Relaxed structures from a DFT study of the reaction O-H* + SiMe3(NMe2) → O-SiMe3* + HNMe2 (first ligand exchange) on α-quartz SiO2(0001) with 9.7 geminal silanols per nm²

They can include metastable forms and reference structures, such as a clean host or a free molecule. Learned potentials proposed many of the starting structures, and made any amorphous part.

A slab (C3H36O84Si36), relaxed in r2SCAN+rVV10 with the first 56 atoms held:
159
Lattice="12.8783 0 0 -6.4392 11.153 0 0 0 27.5" pbc="T T F"
O 4.898 0.035 6
H 0.004 0.703 6.009
O 0.299 1.628 6
H 8.283 2.296 6.009
O 8.578 3.221 6
H 3.683 3.89 6.009
O 3.978 4.815 6
H -0.916 5.483 6.009
O -0.621 6.408 6
H 7.363 7.076 6.009
O 7.658 8.001 6
H 2.764 8.669 6.009
O 3.058 9.595 6
H -1.836 10.263 6.009
H 6.634 0.006 6.192
H 2.035 1.599 6.192
H 10.314 3.192 6.192
H 5.714 4.786 6.192
H 1.115 6.379 6.192
H -3.484 7.972 6.192
H 4.794 9.565 6.192
O 7.541 0.274 6.441
O 2.942 1.867 6.441
O -1.658 3.46 6.441
O 6.621 5.053 6.441
O 2.022 6.647 6.441
O -2.578 8.24 6.441
O 5.701 9.833 6.441
Si 4.106 0.968 7.098
Si -0.493 2.562 7.098
Si 7.786 4.155 7.098
Si 3.187 5.748 7.098
Si -1.413 7.341 7.098
Si 6.866 8.935 7.098
Si 2.267 10.528 7.098
O 9.677 0.513 7.697
O 5.077 2.107 7.697
O 0.478 3.7 7.697
O 8.757 5.293 7.697
O 4.157 6.887 7.697
O -0.442 8.48 7.697
O -5.042 10.073 7.697
O -0.869 1.538 8.291
O 7.41 3.131 8.291
O 2.81 4.724 8.291
O -1.789 6.317 8.291
O 6.49 7.911 8.291
O 1.891 9.504 8.291
O -2.709 11.097 8.291
Si 10.744 0.739 8.89
Si 6.144 2.333 8.89
Si 1.545 3.926 8.89
Si -3.054 5.519 8.89
Si 5.225 7.113 8.89
Si 0.625 8.706 8.89
Si -3.974 10.299 8.89
O 6.614 0.91 9.481
O 2.012 2.501 9.471
O 10.27 4.094 9.491
O 5.69 5.69 9.48
O 1.114 7.29 9.485
O -3.5 8.881 9.487
O 4.781 10.474 9.486
O 10.062 1.572 10.096
O 5.469 3.167 10.094
O 0.884 4.765 10.102
O 9.148 6.355 10.095
O 4.553 7.948 10.1
O -0.054 9.535 10.095
O -4.656 11.133 10.095
Si 1.749 1.477 10.692
Si 10.012 3.063 10.708
Si 5.435 4.661 10.698
Si 0.861 6.261 10.705
Si -3.767 7.848 10.699
Si 4.513 9.444 10.702
Si -0.092 11.031 10.695
O 4.89 0.071 11.365
O 0.303 1.694 11.38
O 8.573 3.249 11.422
O 3.989 4.857 11.389
O -0.592 6.474 11.378
O 7.662 8.053 11.381
O 3.065 9.651 11.383
O 7.496 0.118 11.806
O 2.902 1.725 11.797
O -1.708 3.318 11.807
O 6.591 4.913 11.797
O 2.01 6.498 11.821
O -2.621 8.077 11.817
O 5.658 9.68 11.821
Si 4.2 1.042 12.461
Si -0.408 2.647 12.476
Si 7.852 4.211 12.509
Si 3.292 5.794 12.506
Si -1.317 7.407 12.479
Si 6.957 8.999 12.485
Si 2.354 10.6 12.485
O 5.298 2.123 12.929
O 9.869 0.538 12.986
O 0.648 3.754 12.979
O 8.933 5.304 13.005
O 4.39 6.852 13.032
O -0.269 8.516 12.994
O -4.846 10.088 12.99
O 3.736 0.243 13.789
O -0.861 1.834 13.796
O 7.347 3.448 13.838
O 2.814 4.974 13.81
O -1.76 6.562 13.785
O 6.504 8.169 13.8
O 1.899 9.769 13.794
Si 10.763 0.935 14.281
Si 6.164 2.423 14.275
Si 1.552 4.087 14.286
Si -3.027 5.689 14.281
Si 5.219 7.337 14.333
Si 0.65 8.867 14.282
Si -3.94 10.478 14.279
O 7.047 1.183 14.853
O 2.258 2.82 14.995
O 1.405 7.615 14.98
O -3.182 9.248 15.008
O 5.06 10.859 15.031
O -2.33 4.463 15.066
H 6.627 0.356 15.161
H 8.862 1.638 15.217
H 1.85 1.947 15.169
H 4.206 2.98 15.214
H 10.15 3.578 15.206
H 7.975 6.521 15.169
H 1.003 6.744 15.175
O 8.933 6.653 15.244
H 3.281 8.112 15.152
O 4.233 8.324 15.192
H -3.573 8.364 15.166
H 4.638 9.983 15.169
H 0.597 0.009 15.263
O 1.551 0.206 15.28
O 9.817 1.847 15.254
H -0.314 4.808 15.304
O 0.64 5 15.293
O 5.836 6.182 15.276
H -1.219 9.589 15.29
O -0.259 9.75 15.313
O 5.161 3.004 15.396
H 3.745 4.536 17.01
Si 5.766 5.966 16.952
H 6.758 3.694 17.053
H 8.021 4.945 17.081
H 3.313 6.251 17.077
C 7.02 4.681 17.428
C 4.03 5.503 17.424
H 7.241 7.919 17.369
H 5.541 8.384 17.526
C 6.262 7.59 17.729
H 7.067 4.622 18.519
H 3.934 5.441 18.511
H 6.341 7.481 18.813

A slab (C3H36O84Si36), relaxed in r2SCAN+rVV10 with the first 56 atoms held:
159
Lattice="12.8783 0 0 -6.4392 11.153 0 0 0 27.5" pbc="T T F"
O 4.898 0.035 6
H 0.004 0.703 6.009
O 0.299 1.628 6
H 8.283 2.296 6.009
O 8.578 3.222 6
H 3.683 3.89 6.009
O 3.978 4.815 6
H -0.916 5.483 6.009
O -0.621 6.408 6
H 7.363 7.076 6.009
O 7.658 8.001 6
H 2.764 8.669 6.009
O 3.058 9.595 6
H -1.836 10.263 6.009
H 6.634 0.006 6.192
H 2.035 1.599 6.192
H 10.314 3.192 6.192
H 5.714 4.786 6.192
H 1.115 6.379 6.192
H -3.484 7.972 6.192
H 4.794 9.565 6.192
O 7.541 0.274 6.441
O 2.942 1.867 6.441
O -1.658 3.46 6.441
O 6.621 5.054 6.441
O 2.022 6.647 6.441
O -2.578 8.24 6.441
O 5.701 9.833 6.441
Si 4.106 0.968 7.098
Si -0.493 2.562 7.098
Si 7.786 4.155 7.098
Si 3.186 5.748 7.098
Si -1.413 7.342 7.098
Si 6.866 8.935 7.098
Si 2.267 10.528 7.098
O 9.677 0.514 7.697
O 5.077 2.107 7.697
O 0.478 3.7 7.697
O 8.757 5.293 7.697
O 4.157 6.887 7.697
O -0.442 8.48 7.697
O -5.042 10.073 7.697
O -0.869 1.538 8.291
O 7.41 3.131 8.291
O 2.81 4.724 8.291
O -1.789 6.317 8.291
O 6.49 7.911 8.291
O 1.891 9.504 8.291
O -2.709 11.097 8.291
Si 10.744 0.739 8.89
Si 6.144 2.333 8.89
Si 1.545 3.926 8.89
Si -3.054 5.519 8.89
Si 5.224 7.113 8.89
Si 0.625 8.706 8.89
Si -3.974 10.299 8.89
O 6.614 0.913 9.488
O 2.017 2.512 9.499
O 10.292 4.097 9.486
O 5.699 5.693 9.482
O 1.093 7.287 9.488
O -3.494 8.884 9.49
O 4.794 10.47 9.467
O 10.068 1.568 10.098
O 5.466 3.166 10.095
O 0.859 4.77 10.093
O 9.156 6.36 10.099
O 4.534 7.942 10.089
O -0.054 9.539 10.097
O -4.66 11.135 10.089
Si 1.738 1.471 10.704
Si 10.024 3.064 10.699
Si 5.428 4.661 10.694
Si 0.826 6.262 10.708
Si -3.763 7.855 10.707
Si 4.496 9.441 10.675
Si -0.106 11.033 10.699
O 3.031 9.675 11.308
O 4.875 0.08 11.363
O 0.28 1.678 11.367
O 8.566 3.26 11.368
O 3.976 4.864 11.37
O -0.604 6.499 11.421
O 7.658 8.067 11.372
O 7.464 0.116 11.833
O 2.871 1.693 11.836
O -1.715 3.305 11.821
O 6.571 4.899 11.812
O 1.982 6.496 11.815
O -2.625 8.097 11.832
O 5.615 9.66 11.818
Si 4.165 0.994 12.494
Si -0.419 2.615 12.484
Si 7.864 4.207 12.476
Si 3.274 5.806 12.48
Si -1.334 7.43 12.53
Si 6.93 9.005 12.473
Si 2.346 10.587 12.451
O 9.85 0.531 12.962
O 5.235 2.091 13.001
O 0.661 3.699 12.99
O 8.946 5.288 12.978
O 4.348 6.896 12.984
O -4.921 10.143 12.962
O -0.29 8.532 13.079
O 1.951 9.71 13.746
O 3.726 0.141 13.794
O -0.873 1.784 13.794
O 7.4 3.381 13.786
O 2.825 4.972 13.789
O -1.804 6.576 13.819
O 6.505 8.164 13.79
Si 10.752 0.876 14.266
Si 6.161 2.464 14.274
Si 1.581 4.059 14.276
Si -3.038 5.643 14.285
Si 5.263 7.251 14.274
Si 0.717 8.831 14.314
Si -4.003 10.436 14.271
O 6.926 1.218 14.975
O 2.325 2.821 15
O -2.272 4.396 14.98
O 6.005 5.991 14.975
O 1.46 7.543 14.961
O -3.409 9.138 14.997
O 5.046 10.777 14.981
H 6.542 0.333 15.121
H 1.042 6.672 15.126
H -3.836 8.273 15.12
H 8.866 1.583 15.243
H 1.923 1.94 15.166
H 10.194 3.532 15.177
H 5.585 5.131 15.172
H 4.639 9.909 15.168
H 0.601 0.052 15.289
O 1.553 0.248 15.264
O 9.822 1.766 15.277
H 4.288 3.155 15.288
O 5.245 3.345 15.304
H -0.301 4.778 15.263
O 0.655 4.963 15.283
H 7.923 6.264 15.267
O 8.874 6.48 15.304
H 3.38 7.92 15.264
O 4.333 8.126 15.298
O -0.06 9.708 15.431
H -2.004 7.682 16.756
H -2.518 10.75 17.003
H -0.393 7.032 17.12
Si -0.382 9.514 17.072
H 5.278 0.704 17.283
C -1.105 7.827 17.357
C -1.566 10.87 17.523
H 1.959 8.95 17.646
H 1.686 10.695 17.745
C 1.244 9.717 17.956
H -1.385 7.707 18.407
H -1.771 10.856 18.596
H 1.123 9.636 19.039

A slab (C3H36O84Si36), relaxed in r2SCAN+rVV10 with the first 56 atoms held:
159
Lattice="12.8783 0 0 -6.4392 11.153 0 0 0 27.5" pbc="T T F"
O 4.898 0.035 6
H 0.004 0.703 6.009
O 0.299 1.628 6
H 8.283 2.296 6.009
O 8.578 3.221 6
H 3.683 3.89 6.009
O 3.978 4.815 6
H -0.916 5.483 6.009
O -0.621 6.408 6
H 7.363 7.076 6.009
O 7.658 8.001 6
H 2.764 8.669 6.009
O 3.058 9.595 6
H -1.836 10.263 6.009
H 6.634 0.006 6.192
H 2.035 1.599 6.192
H 10.314 3.192 6.192
H 5.714 4.786 6.192
H 1.115 6.379 6.192
H -3.484 7.972 6.192
H 4.794 9.565 6.192
O 7.541 0.274 6.441
O 2.942 1.867 6.441
O -1.658 3.46 6.441
O 6.621 5.053 6.441
O 2.022 6.647 6.441
O -2.578 8.24 6.441
O 5.701 9.833 6.441
Si 4.106 0.968 7.098
Si -0.493 2.562 7.098
Si 7.786 4.155 7.098
Si 3.187 5.748 7.098
Si -1.413 7.341 7.098
Si 6.866 8.935 7.098
Si 2.267 10.528 7.098
O 9.677 0.513 7.697
O 5.077 2.107 7.697
O 0.478 3.7 7.697
O 8.757 5.293 7.697
O 4.157 6.887 7.697
O -0.442 8.48 7.697
O -5.042 10.073 7.697
O -0.869 1.538 8.291
O 7.41 3.131 8.291
O 2.81 4.724 8.291
O -1.789 6.317 8.291
O 6.49 7.911 8.291
O 1.891 9.504 8.291
O -2.709 11.097 8.291
Si 10.744 0.739 8.89
Si 6.144 2.333 8.89
Si 1.545 3.926 8.89
Si -3.054 5.519 8.89
Si 5.225 7.113 8.89
Si 0.625 8.706 8.89
Si -3.974 10.299 8.89
O 6.615 0.913 9.488
O 2.018 2.512 9.499
O 10.292 4.098 9.486
O 5.699 5.693 9.482
O 1.094 7.287 9.488
O -3.494 8.884 9.49
O 4.795 10.47 9.467
O 10.067 1.569 10.097
O 5.465 3.166 10.094
O 0.859 4.77 10.092
O 9.155 6.36 10.098
O 4.534 7.942 10.088
O -0.054 9.539 10.096
O -4.66 11.135 10.088
Si 1.738 1.471 10.703
Si 10.022 3.064 10.698
Si 5.426 4.661 10.693
Si 0.826 6.262 10.708
Si -3.764 7.855 10.706
Si 4.495 9.441 10.674
Si -0.107 11.033 10.699
O 3.029 9.675 11.304
O 4.874 0.081 11.361
O 0.279 1.679 11.365
O 8.563 3.261 11.364
O 3.974 4.864 11.367
O -0.605 6.5 11.421
O 7.656 8.068 11.37
O 7.461 0.115 11.835
O 2.87 1.693 11.837
O -1.718 3.304 11.821
O 6.568 4.898 11.812
O 1.981 6.496 11.817
O -2.627 8.097 11.833
O 5.611 9.659 11.819
Si 2.345 10.584 12.45
Si 4.165 0.993 12.494
Si -0.421 2.614 12.483
Si 7.862 4.207 12.473
Si 3.273 5.805 12.48
Si -1.336 7.429 12.531
Si 6.928 9.004 12.471
O 9.849 0.528 12.962
O 5.235 2.088 13.003
O 0.658 3.699 12.991
O 8.944 5.289 12.975
O 4.347 6.894 12.985
O -4.925 10.143 12.96
O -0.293 8.531 13.083
O 1.952 9.705 13.743
O 3.725 0.138 13.792
O -0.874 1.781 13.793
O 7.401 3.38 13.784
O 2.824 4.969 13.788
O -1.806 6.573 13.819
O 6.505 8.162 13.788
Si 10.752 0.873 14.265
Si 6.162 2.463 14.274
Si 1.579 4.058 14.276
Si -3.04 5.639 14.283
Si 5.263 7.248 14.274
Si 0.716 8.832 14.316
Si -4.004 10.433 14.268
O 6.929 1.219 14.977
O 2.32 2.818 15
O -2.272 4.39 14.973
O 6.005 5.99 14.975
O 1.454 7.545 14.97
O -3.408 9.133 14.988
O 5.047 10.774 14.979
H 6.549 0.33 15.118
H 1.037 6.672 15.13
H -3.841 8.271 15.12
H 8.866 1.579 15.243
H 1.918 1.937 15.165
H 10.194 3.527 15.174
H 5.588 5.128 15.17
H 4.641 9.905 15.166
H 0.599 0.046 15.288
O 1.552 0.242 15.265
O 9.823 1.762 15.277
H 4.291 3.157 15.289
O 5.247 3.347 15.303
H -0.302 4.779 15.263
O 0.654 4.965 15.282
H 7.922 6.257 15.267
O 8.873 6.472 15.306
H 3.382 7.92 15.267
O 4.335 8.125 15.297
O -0.056 9.718 15.43
H -1.94 7.646 16.683
H -2.552 10.726 16.984
Si -0.394 9.527 17.068
H 5.227 0.705 17.247
H -0.348 7.049 17.191
C -1.095 7.83 17.348
C -1.601 10.869 17.501
H 1.954 9.012 17.661
H 1.64 10.749 17.773
C 1.219 9.759 17.97
H -1.458 7.732 18.375
H -1.805 10.866 18.574
H 1.088 9.666 19.05
